Relaxed structures: amorphous SiO2/HfO2 with an oxide layer of 75% Y and 25% Be

Each slab has the added oxide between SiO2 below and HfO2 above. Learned potentials melted, quenched and relaxed it. DFT then relaxed only its middle, for up to 12 steps.

A slab (Be2Hf24O107Si24Y6), relaxed in r2SCAN:
163
Lattice="10.5 0 0 0 10.5 0 0 0 29" pbc="T T F"
O 7.549 8.555 5.311
O 10.416 8.448 5.448
O 9.002 6.321 5.492
O 5.518 10.246 5.655
O 6.22 2.295 5.842
Si 8.935 7.883 5.852
O 3.552 1.296 5.952
O 8.865 1.651 6.035
O 2.024 6.709 6.105
O 2.268 9.375 6.064
O 0.997 1.225 6.181
Si 5.123 1.172 6.333
O 8.237 4.099 6.302
O 0.493 4.634 6.251
Si 1.264 8.144 6.351
Si 6.49 9.203 6.39
Si 9.44 5.14 6.52
Si 2.34 0.419 6.587
Si 7.66 2.62 6.554
Si 10.136 1.412 7.006
Si 1.809 5.321 6.971
O 5.609 8.139 7.245
O 3.163 4.462 7.273
O 7.305 10.165 7.438
O 8.773 8.165 7.46
O 9.89 0.076 7.884
O 0.75 8.021 7.9
O 5.156 1.197 7.97
O 10.246 2.674 8.034
O 9.471 5.821 7.998
O 2.434 0.303 8.196
O 7.465 2.416 8.159
Si 8.641 9.618 8.162
O 1.423 5.681 8.524
O 5.323 3.706 8.671
Si 4.047 4.688 8.665
O 4.529 6.225 8.677
Si 0.167 6.698 8.697
Si 5.025 7.752 8.721
Si 6.013 2.256 8.867
O 3.753 8.69 9.138
Si 10.039 3.248 9.529
Si 2.793 9.949 9.56
O 8.489 9.387 9.723
O 6.162 8.082 9.788
O 3.374 4.388 10.113
O 0.899 3.494 10.219
O 8.737 3.724 10.228
O 1.484 9.265 10.245
O 0.086 6.971 10.265
O 6.071 1.655 10.354
O 3.329 0.459 10.717
Si 7.325 8.751 10.662
Si 0.915 8.132 11.223
O 7.895 7.506 11.483
Si 4.096 4.113 11.558
O 5.649 4.332 11.63
O 6.903 9.953 11.62
Si 6.391 0.985 11.838
Y 0.912 4.967 11.801
O 1.897 7.217 12.085
O 10.187 8.665 12.112
O 3.549 2.678 12.234
Si 3.465 1.01 12.274
Y 7.738 4.029 12.303
O 7.349 1.951 12.632
O 3.12 4.986 12.586
Si 9.09 7.55 12.574
O 5.014 0.619 12.691
O 9.602 6 12.716
O 10.355 3.432 12.872
O 2.402 0.512 13.341
Be 3.253 3.908 13.796
O 8.564 7.921 14.004
O 7.322 5.286 14.055
Y 2.818 6.725 14.201
Si 0.267 3.117 14.407
O 1.881 3.649 14.526
O 4.348 4.472 14.76
O 4.767 7.467 14.765
O 0.196 1.552 14.878
O 0.545 6.825 14.913
Hf 9.04 6.028 15.021
Y 5.41 9.727 15.09
O 9.704 4.02 15.277
Be 8.21 8.553 15.445
Hf 2.067 0.639 15.5
O 3.951 0.786 15.542
Hf 5.97 5.827 15.502
O 7.505 9.962 15.517
O 2.169 8.681 15.589
O 7.506 7.135 15.953
Si 0.698 7.985 16.076
O 9.783 8.786 16.066
O 2.869 5.919 16.317
Y 9.282 0.468 16.518
Hf 3.22 3.893 16.525
O 7.124 4.526 16.581
O 1.902 2.379 16.784
O 9.685 5.841 17.027
O 4.748 9.133 17.022
O 4.873 3.153 17.234
O 0.98 10.429 17.168
Hf 3.473 7.63 17.287
Hf 8.754 4.143 17.508
O 5.224 6.48 17.51
O 1.115 7.476 17.575
O 9.812 2.467 17.676
O 8.269 0.022 18.384
O 2.829 3.919 18.599
Hf 1.092 2.768 18.691
O 8.378 7.577 18.719
Hf 10.13 6.541 18.9
O 2.98 0.993 18.986
Hf 6.616 6.407 18.987
O 3.057 8.648 18.972
Hf 1.543 10.03 19.025
Y 4.771 10.126 18.974
O 8.253 5.175 19.107
Hf 4.608 3.062 19.166
O 0.385 4.665 19.386
O 0.492 1.152 19.721
O 5.698 1.431 19.68
O 5.646 4.734 19.674
O 6.224 8.385 19.691
O 0.075 8.514 19.694
Hf 8.317 9.278 19.723
O 4.315 3.034 21.316
O 9.567 3.037 21.306
O 4.316 6.531 21.315
O 9.568 6.529 21.305
O 4.32 10.03 21.314
O 9.571 10.029 21.305
O 1.595 3.025 21.507
O 6.842 3.03 21.511
O 1.595 6.525 21.51
O 6.844 6.528 21.511
O 1.598 10.026 21.504
O 6.845 10.028 21.506
Hf 0.485 1.275 21.79
Hf 5.732 1.278 21.799
Hf 0.482 4.776 21.793
Hf 5.73 4.779 21.801
Hf 0.485 8.274 21.79
Hf 5.733 8.279 21.799
Hf 3.066 3.024 22.9
Hf 8.32 3.029 22.893
Hf 3.067 6.524 22.9
Hf 8.321 6.527 22.894
Hf 3.067 10.025 22.897
Hf 8.321 10.027 22.891
O 1.921 1.273 23.321
O 4.363 1.278 23.271
O 7.176 1.278 23.321
O 9.615 1.281 23.259
O 1.92 4.773 23.323
O 4.361 4.779 23.274
O 7.173 4.778 23.324
O 9.613 4.781 23.267
O 1.921 8.277 23.321
O 4.363 8.277 23.27
O 7.175 8.28 23.322
O 9.615 8.277 23.262

A slab (Be2Hf24O107Si24Y6), relaxed in r2SCAN:
163
Lattice="10.5 0 0 0 10.5 0 0 0 29" pbc="T T F"
O 5.884 4.93 5.443
O 6.747 2.186 5.529
O 7.482 9.965 5.595
O 4.007 6.961 5.727
O 6.456 7.503 5.741
O 4.28 2.982 5.892
O 2.08 8.963 5.935
O 2.395 1.121 6.011
Si 5.82 3.424 6.098
O 1.711 3.65 6.095
O 1.597 6.34 6.064
Si 5.43 6.338 6.17
Si 7.099 0.85 6.395
Si 2.645 7.499 6.417
Si 7.484 8.54 6.407
Si 2.865 2.581 6.532
O 9.919 5.189 6.514
O 8.898 7.745 6.453
Si 1.023 4.974 6.706
Si 1.762 10.338 6.766
O 0.201 0.15 7.095
O 5.765 0.5 7.295
Si 9.241 6.435 7.344
O 8.332 1.097 7.415
O 6.34 3.605 7.639
O 5.428 6.012 7.785
O 7.943 5.783 8.035
O 2.886 7.628 8.021
O 7.07 8.876 7.955
O 3.097 2.569 8.131
Si 9.657 0.679 8.225
O 2.472 10.2 8.209
O 1.308 4.886 8.308
Si 6.574 5.019 8.422
O 10.321 6.966 8.465
Si 6.027 9.979 8.545
Si 3.154 8.936 8.943
O 10.076 2.051 9.02
O 4.735 9.194 9.073
Si 0.463 5.721 9.426
O 9.328 10.238 9.502
O 6.461 0.463 9.748
Si 3.119 2.782 9.743
O 6.666 4.841 10.002
O 3.687 4.23 10.208
O 10.172 4.448 10.172
Si 0.021 2.849 10.311
O 4.109 1.653 10.432
O 2.641 8.668 10.43
O 1.656 2.599 10.481
O 1.199 6.454 10.623
Si 5.61 1.212 10.904
Si 9.74 0.138 11.063
O 0.769 10.319 11.245
O 6.536 2.562 11.291
O 9.715 1.924 11.421
Si 2.255 7.424 11.37
Si 6.618 4.195 11.468
O 3.612 6.552 11.553
Si 3.797 4.948 11.702
O 5.768 0.359 12.236
O 5.324 4.745 12.22
O 8.675 10.186 12.153
O 7.903 4.548 12.417
Y 1.753 1.001 12.715
O 2.803 4.289 12.72
O 1.671 7.871 12.779
Y 7.63 1.31 13.069
O 3.404 0.327 13.584
O 0.872 2.945 13.568
Be 1.761 4.273 13.791
Si 7.865 4.472 14.067
O 0.767 10.03 14.14
Si 1.205 8.462 14.221
Y 5.049 9.817 14.171
O 6.954 3.204 14.382
O 9.246 1.494 14.737
O 9.371 4.058 14.723
Si 10.345 2.694 14.777
O 10.307 7.794 14.773
O 6.713 0.559 14.904
O 1.536 5.272 14.95
O 7.624 5.832 14.868
O 2.443 8.194 15.274
O 6.503 8.557 15.615
Y 9.558 9.784 15.604
O 4.685 6.029 15.938
O 0.746 2.424 16.05
Y 9.944 5.947 15.999
Y 7.381 2.114 16.263
Hf 2.734 6.192 16.294
Hf 6.458 6.785 16.333
O 4.403 10.017 16.268
O 0.647 9.675 16.958
Hf 2.584 9.609 17.133
O 0.959 6.774 17.247
O 8.394 7.057 17.186
O 8.175 0.147 17.323
Hf 6.061 9.853 17.368
O 2.605 4.458 17.573
O 7.223 3.861 17.694
O 3.287 7.75 17.669
O 2.678 1.102 17.77
O 5.877 1.391 17.837
O 10.092 4.257 17.773
Hf 1.113 2.846 17.923
O 6.109 7.888 18.122
Be 6.368 2.786 18.672
O 10.181 1.805 18.784
O 4.585 9.838 18.916
Hf 8.594 4.386 19.129
Hf 0.725 7.572 19.054
Hf 8.06 7.659 19.1
Hf 8.924 0.392 19.243
Hf 4.001 1.272 19.209
O 4.892 3.071 19.195
O 9.71 9.029 19.191
Hf 3.523 4.547 19.349
O 4.728 6.019 19.28
O 9.682 6.335 19.422
Hf 4.112 7.856 19.461
O 2.16 9.101 19.54
O 7.617 2.486 19.685
O 2.343 2.675 19.687
O 7.307 5.881 19.699
O 2.145 6.183 19.744
O 7.287 9.599 19.66
O 0.522 0.792 21.291
O 5.773 0.79 21.293
O 0.518 4.28 21.301
O 5.769 4.279 21.295
O 0.52 7.778 21.29
O 5.771 7.78 21.288
O 3.046 0.783 21.482
O 8.296 0.786 21.489
O 3.043 4.279 21.495
O 8.294 4.283 21.498
O 3.042 7.776 21.479
O 8.294 7.784 21.486
Hf 1.927 2.53 21.781
Hf 7.178 2.534 21.783
Hf 1.926 6.027 21.78
Hf 7.178 6.032 21.777
Hf 1.931 9.53 21.768
Hf 7.181 9.534 21.776
Hf 4.512 0.779 22.872
Hf 9.766 0.784 22.875
Hf 4.514 4.277 22.878
Hf 9.762 4.282 22.884
Hf 4.511 7.777 22.867
Hf 9.762 7.783 22.873
O 5.802 6.031 23.244
O 0.554 9.534 23.235
O 5.802 9.531 23.24
O 0.554 2.529 23.255
O 3.363 2.525 23.307
O 5.802 2.531 23.252
O 8.615 2.532 23.311
O 0.553 6.034 23.252
O 3.364 6.032 23.303
O 8.613 6.038 23.306
O 3.364 9.527 23.293
O 8.615 9.533 23.304

A slab (Be2Hf24O107Si24Y6), relaxed in r2SCAN:
163
Lattice="10.5 0 0 0 10.5 0 0 0 29" pbc="T T F"
O 0.84 8.941 5.316
O 9.098 7.178 5.558
O 5.346 7.885 5.635
O 3.725 9.862 5.579
O 8.989 4.465 5.821
O 6.382 10.398 5.77
O 1.665 0.791 5.883
O 8.192 1.866 5.976
O 2.261 3.598 6.047
O 4.191 5.452 6.011
O 6.791 5.821 6.036
Si 2.143 9.735 6.02
Si 9.937 8.491 6.095
Si 5.168 9.394 6.203
O 8.937 9.77 6.185
Si 8.383 5.905 6.305
Si 5.375 6.476 6.434
Si 7.77 0.373 6.484
Si 1.586 2.216 6.645
Si 9.028 3.075 6.672
Si 2.922 4.879 6.839
O 0.037 2.566 6.851
O 1.899 6.135 7.078
O 2.336 8.826 7.381
O 10.449 7.977 7.55
O 5.347 9.317 7.831
O 8.534 5.994 7.93
Si 1.474 7.513 7.858
O 2.355 1.893 8.031
O 5.153 6.781 8.031
O 7.542 0.557 8.079
O 8.458 3.424 8.17
O 3.437 4.273 8.27
Si 5.214 8.133 8.946
Si 8.52 4.809 9.041
Si 2.932 2.97 9.085
Si 7.114 10.058 9.322
O 1.711 7.395 9.472
O 6.746 8.44 9.452
O 9.971 4.784 9.832
O 4.051 2.243 9.936
O 5.835 0.216 10.071
O 4.122 8.188 10.056
O 8.524 10.1 10.104
O 1.86 3.548 10.229
O 7.384 4.993 10.168
O 6.499 2.618 10.518
Si 5.291 1.563 10.744
Si 2.772 7.597 10.714
Si 0.371 3.916 10.865
O 10.127 2.491 11.169
Si 6.834 3.966 11.309
O 2.988 6.263 11.536
Si 8.673 9.814 11.661
O 2.43 8.822 11.773
O 10.052 9.068 11.971
O 5.655 4.556 12.227
O 7.506 8.808 12.241
O 4.874 1.373 12.257
O 0.681 4.657 12.281
O 8.444 0.774 12.357
Si 9.099 2.248 12.398
O 8.055 3.535 12.358
Y 2.989 4.396 12.548
Be 10.362 7.73 12.545
O 9.2 6.846 13.115
O 2.359 2.469 13.443
Si 2.171 8.931 13.352
Si 7.95 7.859 13.469
O 1.026 7.737 13.65
O 9.825 2.284 13.85
O 1.173 10.159 13.857
O 6.72 7.067 14.105
Y 4.645 1.72 14.301
Y 6.431 4.787 14.333
Y 10.397 5.263 14.427
O 3.412 8.934 14.404
O 4.288 3.952 14.564
O 8.51 8.919 14.609
Hf 1.244 1.609 14.72
O 6.582 2.638 14.751
O 2.129 5.255 14.75
Hf 10.376 8.929 15.075
O 8.477 4.628 15.186
O 2.883 0.855 15.536
Si 3.517 5.033 15.505
Y 5.412 8.157 15.52
O 4.588 6.22 15.559
O 5.301 10.437 15.564
Y 8.423 2.525 15.685
Be 3.603 10.015 15.694
O 0.343 3.092 16.006
O 10.328 7.141 15.986
O 10.388 0.177 16.074
O 3.454 4.414 17.067
O 3.93 9.195 17.092
O 7.285 1.315 17.333
O 6.619 8.776 17.419
Hf 5.608 0.088 17.588
O 4.662 2.062 17.649
O 6.066 4.559 17.559
O 1.449 8.703 17.551
O 1.724 1.66 17.785
Si 4.754 3.675 17.855
O 0.968 5.245 17.869
Hf 0.335 3.276 17.974
Hf 0.11 7.125 17.966
Hf 0.435 10.474 18.023
O 8.833 3.693 18.227
O 8.764 6.592 18.493
O 9.559 9.018 18.491
O 9.853 1.484 18.783
O 3.798 6.875 18.836
Hf 3.029 8.706 18.911
Hf 7.443 5.098 18.981
Hf 7.702 8.453 19.049
Hf 7.939 1.793 19.128
Hf 3.074 1.685 19.227
Hf 2.631 5.334 19.15
O 4.213 10.479 19.198
O 4.045 3.72 19.335
O 6.954 10.425 19.526
O 1.378 7.01 19.647
O 1.688 10.386 19.64
O 6.746 3.314 19.711
O 1.535 3.404 19.658
O 6.598 6.852 19.663
O 2.698 1.654 21.281
O 7.947 1.665 21.273
O 2.7 5.16 21.279
O 7.95 5.151 21.272
O 2.696 8.656 21.28
O 7.944 8.653 21.272
O 0.172 1.658 21.467
O 5.42 1.658 21.467
O 0.175 5.159 21.472
O 5.423 5.157 21.465
O 0.17 8.658 21.466
O 5.419 8.658 21.468
Hf 1.292 3.408 21.763
Hf 6.543 3.408 21.758
Hf 1.292 6.909 21.765
Hf 6.539 6.908 21.755
Hf 1.29 10.408 21.763
Hf 6.536 10.408 21.756
Hf 3.958 1.656 22.863
Hf 9.205 1.657 22.857
Hf 3.96 5.156 22.861
Hf 9.204 5.155 22.859
Hf 3.954 8.656 22.864
Hf 9.203 8.656 22.856
O 2.669 3.409 23.233
O 7.916 3.409 23.234
O 2.666 6.909 23.236
O 7.914 6.905 23.224
O 2.663 10.406 23.235
O 7.913 10.409 23.221
O 5.111 3.407 23.285
O 10.357 3.405 23.287
O 5.109 6.906 23.284
O 10.355 6.909 23.288
O 5.106 10.407 23.288
O 10.353 10.407 23.285

A slab (Be2Hf24O107Si24Y6), relaxed in r2SCAN:
163
Lattice="10.5 0 0 0 10.5 0 0 0 29" pbc="T T F"
O 9.739 0.756 5.342
O 1.187 9.284 5.471
O 9.006 8.667 5.669
O 8.738 3.546 5.768
O 8.251 6.157 5.753
Si 10.173 9.781 5.928
O 2.245 6.961 6.128
O 3.973 8.956 6.071
O 6.047 0.08 6.186
Si 9.345 2.083 6.252
O 5.645 2.652 6.278
O 3.972 4.904 6.277
O 6.487 8.022 6.34
Si 2.411 8.58 6.343
Si 8.047 7.609 6.466
Si 8.325 4.835 6.69
Si 5.438 9.182 6.746
O 3.032 2.526 6.796
O 0.265 2.458 6.918
Si 4.377 3.445 6.91
Si 6.451 1.424 6.99
O 8.058 1.578 7.112
Si 2.793 5.747 7.057
O 1.712 4.614 7.528
O 6.914 4.845 7.537
O 10.213 9.863 7.549
Si 1.647 2.975 7.551
O 9.506 5.06 7.803
O 2.159 9.079 7.879
O 8.411 7.379 8.075
O 3.34 6.514 8.369
O 5.422 9.258 8.389
O 5.941 1.275 8.523
O 4.755 3.789 8.47
O 0.404 7.352 8.472
Si 0.667 8.96 8.493
Si 9.608 6.411 8.701
Si 6.05 4.673 8.918
O 1.731 2.239 8.98
Si 5.614 10.488 9.438
O 5.403 5.924 9.746
O 9.759 3.149 9.913
O 7.23 4.093 9.92
Si 3.876 6.508 9.89
O 0.605 9.408 10.002
O 4.19 0.113 10.203
O 9.298 5.862 10.186
Si 0.73 2.504 10.254
Si 8.741 4.303 10.517
O 3.858 8.001 10.494
O 6.713 10.237 10.624
O 2.863 5.687 10.848
O 0.528 1.184 11.151
O 1.427 3.55 11.228
Si 3.798 9.425 11.229
Si 0.823 10.106 11.434
O 2.386 9.811 11.899
Si 2.442 4.58 11.957
O 8.809 4.36 12.114
Si 6.666 9.59 12.138
O 7.478 8.251 12.268
O 3.826 3.898 12.403
O 4.983 9.38 12.393
O 10.362 9.507 12.528
Y 8.559 6.584 13.127
O 1.536 4.938 13.241
O 6.967 0.132 13.389
O 4.488 1.675 13.641
Y 10.114 3.196 13.635
Si 4.319 3.235 13.81
O 0.785 1.42 14.238
O 5.619 4.124 14.264
O 8.056 2.431 14.537
O 6.871 6.404 14.511
Y 4.623 10.273 14.543
O 9.056 4.883 14.645
O 4.209 6.715 14.614
Y 0.181 9.544 14.608
O 9.903 7.389 14.678
Si 7.563 0.889 14.774
Be 1.942 4.661 14.777
Be 5.344 5.678 14.813
O 3.13 3.53 14.937
O 2.402 8.732 15.097
O 8.806 0.026 15.348
O 0.67 3.906 15.485
Si 3.005 7.226 15.519
Hf 7.325 4.276 15.556
O 1.851 6.088 15.555
O 6.283 0.898 15.779
Hf 1.89 1.98 15.822
Hf 10.292 5.876 16.011
O 3.401 0.608 16.146
O 5.494 8.978 16.201
O 5.75 5.391 16.408
Hf 6.646 7.349 16.361
O 0.873 0.267 16.618
O 8.293 5.876 16.796
O 3.346 7.628 17.069
O 8 8.576 17.221
Hf 2.295 9.436 17.224
O 0.39 8.269 17.31
O 7.594 3.499 17.407
Y 9.431 10.393 17.588
Hf 5.519 0.16 17.667
O 1.812 2.72 17.66
O 0.3 5.486 18.063
O 5.449 1.969 18.405
O 6.301 6.975 18.438
O 3.797 9.927 18.376
O 7.405 0.306 18.525
O 9.552 1.865 18.572
Hf 7.577 5.299 18.678
Y 4 3.751 18.767
Hf 0.423 3.492 18.889
O 3.878 5.865 18.93
Hf 7.514 2.322 19.074
Hf 0.248 7.408 19.105
Hf 4.09 7.718 19.094
Hf 7.577 8.466 19.179
O 2.092 8.411 19.33
O 8.8 6.757 19.363
O 8.956 4.049 19.627
O 6.124 4.132 19.583
O 5.72 9.157 19.607
O 9.484 9.192 19.555
O 2.1 4.02 19.752
O 0.461 2.691 21.262
O 3.986 2.692 21.264
O 7.474 2.689 21.267
O 0.476 7.942 21.26
O 3.996 7.943 21.257
O 7.486 7.94 21.262
O 0.478 5.217 21.459
O 3.984 5.218 21.46
O 7.48 5.22 21.465
O 0.477 10.469 21.453
O 3.981 10.471 21.451
O 7.48 10.471 21.459
Hf 2.228 4.111 21.744
Hf 2.23 9.36 21.737
Hf 5.732 9.356 21.741
Hf 9.227 9.355 21.743
Hf 5.731 4.105 21.753
Hf 9.226 4.104 21.75
Hf 0.473 1.442 22.845
Hf 3.978 1.441 22.845
Hf 0.482 6.694 22.846
Hf 3.987 6.696 22.845
Hf 7.476 1.442 22.852
Hf 7.484 6.696 22.852
O 2.22 2.741 23.212
O 5.725 2.739 23.23
O 9.219 2.739 23.228
O 2.237 7.994 23.209
O 5.737 7.992 23.22
O 9.232 7.991 23.223
O 2.227 0.301 23.262
O 5.723 0.296 23.268
O 9.228 0.296 23.27
O 9.235 5.549 23.274
O 2.233 5.554 23.268
O 5.731 5.55 23.277

A slab (Be2Hf24O107Si24Y6), relaxed in r2SCAN:
163
Lattice="10.5 0 0 0 10.5 0 0 0 29" pbc="T T F"
O 0.157 7.94 5.43
O 8.508 2.124 5.463
O 2.84 7.321 5.513
O 8 7.351 5.474
O 0.565 1.267 5.617
O 2.162 9.77 5.627
O 5.884 2.443 5.702
O 5.411 6.386 5.678
O 3.276 1.653 5.834
O 7.429 4.682 5.831
O 9.048 9.944 5.829
Si 1.643 8.293 6.01
Si 9.534 1 6.096
Si 7.337 3.072 6.136
Si 6.974 6.236 6.149
Si 9.2 8.319 6.08
Si 1.981 0.748 6.243
Si 3.934 6.487 6.372
O 3.195 5.057 6.597
Si 4.66 1.943 6.652
O 4.979 0.571 7.468
O 1.437 8.235 7.607
O 9.583 1.3 7.699
O 7.467 2.858 7.744
O 4.41 3.12 7.741
O 9.196 7.953 7.683
O 7.012 6.582 7.751
O 4.149 7.168 7.814
O 1.915 0.639 7.888
Si 3.121 4.091 7.885
O 1.792 3.168 8.017
O 7.395 0.229 8.314
Si 8.22 1.629 8.502
O 5.643 8.97 8.604
Si 5.835 0.018 8.721
Si 8.152 7.243 8.711
Si 1.863 1.843 8.98
Si 4.332 8.183 9.039
O 3.572 4.866 9.228
Si 1.654 8.464 9.172
O 3.11 9.197 9.275
O 9.117 6.204 9.578
O 0.541 9.418 9.82
O 3.126 1.791 9.937
O 1.851 7.041 9.901
O 5.531 0.845 10.036
O 8.29 2.114 10.034
O 7.278 7.783 10.021
O 0.685 1.534 10.063
O 4.68 7.708 10.555
Si 4.345 4.772 10.651
Si 4.448 1.758 10.802
O 5.833 5.518 10.752
Si 0.482 0.133 10.887
O 4.851 3.286 11.026
Si 6.131 7.14 10.97
Si 9.528 6.154 11.197
O 9.377 0.185 11.374
O 0.523 5.505 11.433
Si 1.912 6.382 11.422
Si 8.412 1.486 11.499
O 3.197 5.347 11.625
O 9.504 7.621 11.807
O 8.459 5.206 12.033
O 4.349 1.032 12.24
O 7.042 1.05 12.19
O 1.222 10.318 12.264
O 9.146 2.613 12.459
Be 6.911 5.469 12.456
O 2.091 7.519 12.5
O 6.497 7.063 12.558
Si 5.721 0.678 13.073
Be 8.208 4.018 13.119
Y 9.796 9.143 13.203
O 6.698 4.26 13.342
O 5.685 9.617 13.44
Y 2.692 9.088 13.822
Si 9.655 2.247 14.026
O 9.25 0.724 14.262
O 5.725 1.593 14.402
O 0.591 2.769 14.534
Hf 6.458 8.054 14.624
O 8.686 3.442 14.673
O 0.758 8.675 14.699
O 8.448 8.364 14.794
O 3.265 0.427 15.007
O 4.218 7.828 15.061
O 4.024 4.494 15.266
Y 2.721 2.706 15.372
Y 6.2 3.655 15.425
O 6.243 6.197 15.455
O 10.103 5.813 15.661
Hf 4.952 0.479 16.069
O 6.374 9.441 16.127
Hf 10.153 3.969 16.233
Hf 4.431 6.229 16.191
Hf 10.313 7.722 16.181
Y 8.303 0.289 16.268
O 6.658 1.748 16.746
O 4.111 2.145 16.831
O 9.556 2.052 16.888
O 1.514 3.724 17.034
O 1.612 7.521 17.105
O 9.774 9.466 17.126
O 5.622 4.35 17.595
O 8.994 4.289 17.902
O 5.246 7.082 17.941
O 9.095 7.221 18.032
O 4.905 10.493 18.129
Y 5.446 2.125 18.617
O 8.34 0.451 18.669
O 3.214 5.663 18.654
Hf 8.997 2.318 18.796
Hf 5.386 8.811 18.941
Hf 1.944 4.047 19.012
Hf 1.908 7.267 18.982
Hf 9.087 9.104 18.982
Hf 5.314 5.332 19.195
O 0.656 5.656 19.289
Hf 9.001 5.701 19.275
O 0.29 2.874 19.58
O 7.256 2.933 19.608
O 3.759 3.25 19.583
O 3.612 8.248 19.634
O 7.237 8.544 19.6
O 7.118 5.877 19.665
O 0.345 8.413 19.656
O 1.991 4.416 21.232
O 5.488 4.423 21.229
O 8.99 4.417 21.227
O 1.992 9.664 21.231
O 5.489 9.672 21.227
O 8.986 9.668 21.228
O 1.989 1.887 21.424
O 5.489 1.895 21.422
O 8.99 1.89 21.424
O 1.989 7.137 21.425
O 5.489 7.145 21.428
O 8.989 7.14 21.418
Hf 0.24 3.004 21.713
Hf 3.738 3.007 21.713
Hf 7.24 3.008 21.71
Hf 0.24 8.253 21.71
Hf 3.738 8.256 21.715
Hf 7.24 8.258 21.711
Hf 1.989 0.418 22.815
Hf 5.489 0.421 22.812
Hf 8.988 0.419 22.813
Hf 1.988 5.667 22.817
Hf 5.489 5.671 22.816
Hf 8.989 5.67 22.811
O 0.239 1.565 23.242
O 3.738 1.567 23.239
O 7.238 1.568 23.237
O 0.239 4.374 23.184
O 3.74 4.375 23.188
O 7.239 4.376 23.184
O 0.236 6.816 23.239
O 3.737 6.817 23.243
O 7.242 6.818 23.238
O 0.237 9.623 23.182
O 3.74 9.625 23.188
O 7.239 9.626 23.186

A slab (Be2Hf24O107Si24Y6), relaxed in r2SCAN:
163
Lattice="10.5 0 0 0 10.5 0 0 0 29" pbc="T T F"
O 2.934 7.616 5.231
O 2.021 5.082 5.385
O 2.283 10.496 5.599
O 10.009 3.853 5.75
O 4.697 5.555 5.789
Si 3.159 6.142 5.915
O 1.854 2.555 6.004
O 7.084 4.106 6.005
Si 2.674 8.983 6.113
Si 1.091 3.98 6.183
O 6.705 0.15 6.363
Si 2.622 1.268 6.583
O 4.266 1.364 6.571
Si 8.585 3.684 6.596
O 9.384 10.019 6.56
Si 6.032 5.204 6.679
O 4.204 9.258 6.69
O 8.49 2.088 6.94
O 6.965 6.523 6.933
O 1.292 8.655 6.944
Si 5.177 0.056 6.97
Si 8.154 0.487 7.091
O 9.471 7.399 7.163
Si 10.236 8.835 7.356
O 2.877 6.383 7.502
O 1.141 4.42 7.749
O 8.774 4.814 7.777
Si 8.352 6.4 7.795
O 2.164 1.002 8.143
O 5.543 4.683 8.153
O 5.476 10.496 8.533
Si 2.068 5.465 8.565
O 8.065 0.122 8.669
O 10.206 9.215 8.936
O 1.036 6.304 9.44
O 8.182 6.713 9.368
O 3.261 4.841 9.502
Si 4.914 4.787 9.692
Si 9.023 9.967 9.742
Si 2.249 1.343 9.768
Si 4.961 0.309 9.992
O 3.853 1.503 10.025
O 1.32 2.53 10.383
O 5.405 3.538 10.513
O 4.235 9.488 10.629
O 9.535 0.653 10.666
O 8.284 8.896 10.706
O 1.875 0.105 10.758
O 6.299 0.608 10.816
O 5.292 6.05 10.764
Si 8.519 7.306 10.82
Si 1.108 6.787 10.967
O 1.988 8.103 10.987
Si 2.781 9.413 11.341
O 10.023 6.957 11.396
O 9.859 4.056 11.568
Si 0.463 2.928 11.765
Be 5.062 3.294 11.956
O 1.78 5.778 12.002
O 7.541 6.721 11.96
Si 5.966 6.358 12.231
Si 9.589 0.421 12.277
Be 2.588 4.479 12.294
Si 6.56 0.854 12.374
O 10.377 1.75 12.729
O 6.172 2.387 12.678
O 10.387 9.636 12.704
O 8.058 0.54 12.847
O 3.907 3.888 12.767
O 1.511 3.528 12.875
O 5.166 7.648 12.929
O 3.126 9.418 12.98
O 5.576 10.363 13.195
Y 10.201 5.359 13.288
O 6.035 5.345 13.508
Si 4.677 9.083 13.549
O 0.467 7.196 14.268
Y 6.823 3.429 14.494
Y 0.927 9.49 14.543
Y 2.917 3.26 14.844
O 8.803 4.462 14.893
O 4.779 8.928 15.144
O 5.059 2.103 15.165
O 0.857 4.533 15.229
O 1.242 1.741 15.341
O 8.54 1.789 15.544
Y 5.315 6.666 15.478
O 9.608 9.726 15.562
O 3.28 5.494 15.725
O 7.426 7.118 15.732
Hf 10.27 2.945 15.888
Hf 1.371 6.463 15.853
O 2.218 8.341 15.906
Si 8.595 0.294 16.187
Hf 5.325 0.501 16.247
O 7.144 10.045 16.185
O 6.431 4.5 16.417
Hf 8.287 5.608 16.629
O 3.468 0.237 16.876
O 3.039 3.263 17.1
O 10.034 6.537 17.112
O 8.75 3.753 17.634
Y 8.283 8.481 17.624
O 6.166 1.5 17.738
O 0.567 2.788 17.682
O 4.584 6.762 17.663
O 9.039 0.209 17.773
O 1.969 6.705 17.79
Hf 2.854 8.813 17.795
Hf 2.376 1.563 18.004
Hf 3.381 5.061 17.99
Hf 6.759 3.318 18.083
O 1.369 10.196 18.089
O 7.288 6.634 18.26
O 4.683 9.226 18.646
O 4.906 3.91 18.716
O 9.959 8.459 19.111
Hf 0.486 6.729 19.235
Hf 5.676 7.425 19.3
Hf 10.212 3.332 19.424
O 1.911 4.894 19.447
Hf 10.293 10.474 19.415
O 3.648 1.243 19.577
O 6.959 9.027 19.644
O 1.133 1.681 19.718
O 2.278 8.179 19.661
O 9.045 1.715 19.82
O 9.688 5.236 19.804
O 7.133 4.156 19.9
Hf 5.195 10.39 20.401
O 4.337 5.697 20.488
O 6.074 1.851 20.733
Hf 5.242 3.734 20.704
O 6.736 6.788 20.958
O 4.702 8.347 21.132
O 1.175 10.155 21.131
O 0.81 3.511 21.256
O 1.029 6.771 21.271
O 9.186 10.13 21.254
Hf 2.387 1.519 21.393
Hf 7.992 1.376 21.545
O 3.435 3.337 21.545
Hf 8.025 5.199 21.51
O 9.072 6.989 21.508
Hf 2.329 5.132 21.57
Hf 2.618 8.556 21.579
O 8.681 3.295 21.75
O 3.614 10.479 21.817
Hf 7.688 8.498 21.916
O 6.685 10.292 21.913
O 6.116 4.711 22.29
Hf 5.243 6.575 22.369
O 3.248 6.722 22.631
Hf 10.494 10.228 22.843
Hf 10.318 3.344 22.95
Hf 10.432 6.882 22.969
O 1.206 1.56 23.056
O 9.202 1.379 23.237
O 1.287 8.607 23.209
O 1.198 4.986 23.279
O 9.222 5.169 23.29
O 6.518 7.702 23.321
O 9.26 8.639 23.394
